Relaxed structures: P4/nmm LaOF(100) on P21/c TaON(111)

2 cells of LaOF(100) on 1 of TaON(111), with [01-1] along [1-10]; the film is strained by +3.7% and −4.9% in the plane and +1.3% along its normal. The learned potential PET-MAD placed the film on the substrate, for up to three pairs of terminations. DFT then relaxed up to 6 Å on each side of the interface, with the rest of the substrate held and the rest of the film rigid, and the same atoms of each slab alone.

The interface (18 F, 18 La, 28 N, 46 O and 28 Ta atoms), relaxed in r2SCAN+rVV10:
138
Lattice="7.0629 0 0 -2.9811 6.5724 0 0 0 50.4" pbc="T T F"
O 5.91 1.252 6.665
N 3.018 1.913 6.866
O -1.968 6.114 6.992
N 1.325 5.186 7.087
Ta 2.74 0.034 7.58
Ta 3.065 6.147 7.614
Ta 4.819 2.42 7.842
Ta 1.749 3.251 7.817
O -0.311 3.184 8.23
N 3.544 4.091 8.158
N 4.56 0.675 8.704
O 1.756 1.409 8.889
O -0.534 5.623 9.325
N 3.713 6.269 9.547
O 1.592 3.898 9.768
N 4.868 2.898 9.938
Ta -0.428 3.874 10.306
Ta 3.491 4.359 10.287
Ta 1.394 0.411 10.593
Ta 5.268 0.871 10.596
N -0.013 1.858 10.94
O 3.285 0.847 11.122
N -1.863 5.051 11.348
O 2.423 5.738 11.605
O 3.019 3.359 12.036
N 0.247 4.057 12.275
O 5.137 1.705 12.541
N 1.363 0.686 12.696
Ta -0.031 2.146 13.042
Ta 3.158 1.655 13.09
Ta 1.988 4.742 13.335
Ta -1.202 5.234 13.287
N 0.593 6.202 13.68
O 3.882 5.183 13.836
N 1.71 2.832 14.102
O -1.063 3.529 14.341
O -0.46 1.133 14.777
N 3.831 1.831 15.016
O -1.323 6.051 15.282
N 1.966 5.033 15.437
Ta 3.761 6.001 15.831
Ta 0.572 6.493 15.783
Ta 2.382 3.008 16.028
Ta 5.572 2.516 16.076
N 4.178 3.976 16.421
O 0.404 2.958 16.577
N 5.294 0.606 16.843
O 2.521 1.304 17.082
O 0.144 5.479 17.518
N -2.629 6.177 17.757
O 2.261 3.826 18.023
N 5.55 2.807 18.179
Ta 4.156 4.267 18.524
Ta 0.282 3.775 18.572
Ta 2.093 0.29 18.817
Ta 5.966 0.782 18.769
N 0.699 1.75 19.162
O 3.988 0.732 19.318
N -1.166 4.952 19.584
O 3.124 5.65 19.823
O 3.723 3.263 20.24
N 0.942 3.944 20.514
O 5.851 1.596 20.759
N 2.06 0.573 20.922
Ta 3.869 1.551 21.271
Ta 0.661 2.022 21.313
Ta 2.631 4.628 21.526
Ta -0.492 5.111 21.535
N 1.266 6.123 21.887
O 4.556 5.125 22.015
N 2.469 2.705 22.291
O -0.345 3.447 22.616
O 0.322 1.075 23.04
N 4.63 1.747 23.181
N 2.562 4.895 23.608
O -0.596 5.891 23.644
Ta 4.408 5.735 23.93
Ta 1.294 6.543 23.969
Ta 3.13 2.868 24.188
Ta -0.704 2.391 24.483
N 4.797 3.902 24.644
O 1.159 2.939 24.894
N 6.109 0.341 24.986
O 3.329 1.253 25.254
O -0.912 2.503 26.438
La 1.038 3.436 27.34
O 0.958 5.705 27.348
La 5.961 0.192 27.379
F 3.384 4.241 27.446
F 1.228 0.936 27.548
La -0.257 6.512 29.164
O 4.835 1.073 29.265
O -0.277 4.087 29.266
F 2.241 2.569 29.439
La 4.607 3.374 29.419
F 4.295 5.89 29.471
O 0.699 5.912 31.329
La 5.822 0.299 31.404
O 5.669 2.662 31.425
La 0.789 3.544 31.399
F 3.248 4.273 31.404
F 1.179 1.01 31.464
La 2.599 0.033 33.448
O 4.758 0.969 33.449
La 4.64 3.319 33.448
O -0.264 4.256 33.449
F 2.184 2.625 33.451
F 4.225 5.911 33.451
La 5.808 0.301 35.506
F 1.203 0.998 35.506
O 5.692 2.656 35.506
La 0.785 3.587 35.506
F 3.244 4.285 35.506
O 0.67 5.942 35.506
La 2.599 0.033 37.561
O 4.758 0.969 37.562
F 2.184 2.625 37.563
La 4.64 3.319 37.561
O -0.264 4.256 37.562
F 4.225 5.911 37.563
La 5.811 0.282 39.584
F 1.207 0.995 39.617
O 5.69 2.651 39.627
La 0.789 3.568 39.584
F 3.248 4.282 39.617
O 0.668 5.937 39.627
F 2.22 2.612 41.649
F 4.261 5.898 41.649
O 4.809 0.934 41.675
O -0.213 4.221 41.675
La 2.649 0.013 41.783
La 4.69 3.299 41.783
La 5.877 0.244 43.582
La 0.855 3.53 43.582
F 1.215 1.004 43.656
O 5.858 2.539 43.716
F 3.256 4.29 43.656
O 0.836 5.825 43.716

The strained slab of P4/nmm LaOF(100) alone (18 F, 18 La and 18 O atoms), relaxed in r2SCAN+rVV10:
54
Lattice="7.0629 0 0 -2.9811 6.5724 0 0 0 30.24" pbc="T T F"
O 5.885 2.541 6.91
O 0.864 5.827 6.909
F 1.234 1.01 6.973
F 3.274 4.295 6.973
La 5.903 0.244 7.063
La 0.88 3.532 7.065
La 2.667 0.018 8.854
La 4.708 3.303 8.853
O 4.828 0.938 8.953
F 2.248 2.607 8.979
O -0.195 4.225 8.954
F 4.288 5.893 8.978
La 5.835 0.285 11.044
F 1.214 1.006 11.01
O 5.705 2.657 10.997
La 0.813 3.571 11.044
F 3.255 4.292 11.011
O 0.684 5.944 10.997
La 2.616 0.04 13.062
O 4.776 0.976 13.063
F 2.201 2.632 13.064
La 4.657 3.326 13.062
O -0.246 4.263 13.063
F 4.242 5.918 13.064
La 5.825 0.308 15.12
F 1.22 1.005 15.12
O 5.709 2.663 15.12
La 0.803 3.595 15.12
F 3.261 4.291 15.12
O 0.687 5.949 15.12
La 2.616 0.04 17.174
O 4.776 0.976 17.176
F 2.201 2.632 17.177
La 4.657 3.326 17.174
O -0.246 4.263 17.176
F 4.242 5.918 17.177
La 5.828 0.289 19.198
F 1.224 1.002 19.231
O 5.707 2.658 19.24
La 0.806 3.575 19.198
F 3.265 4.289 19.231
O 0.685 5.944 19.24
O 4.827 0.941 21.289
F 2.237 2.619 21.263
O -0.196 4.228 21.289
F 4.278 5.905 21.263
La 2.666 0.02 21.396
La 4.707 3.306 21.396
La 5.894 0.251 23.196
La 0.872 3.537 23.196
F 1.232 1.011 23.269
O 5.875 2.546 23.329
F 3.273 4.297 23.269
O 0.853 5.832 23.329
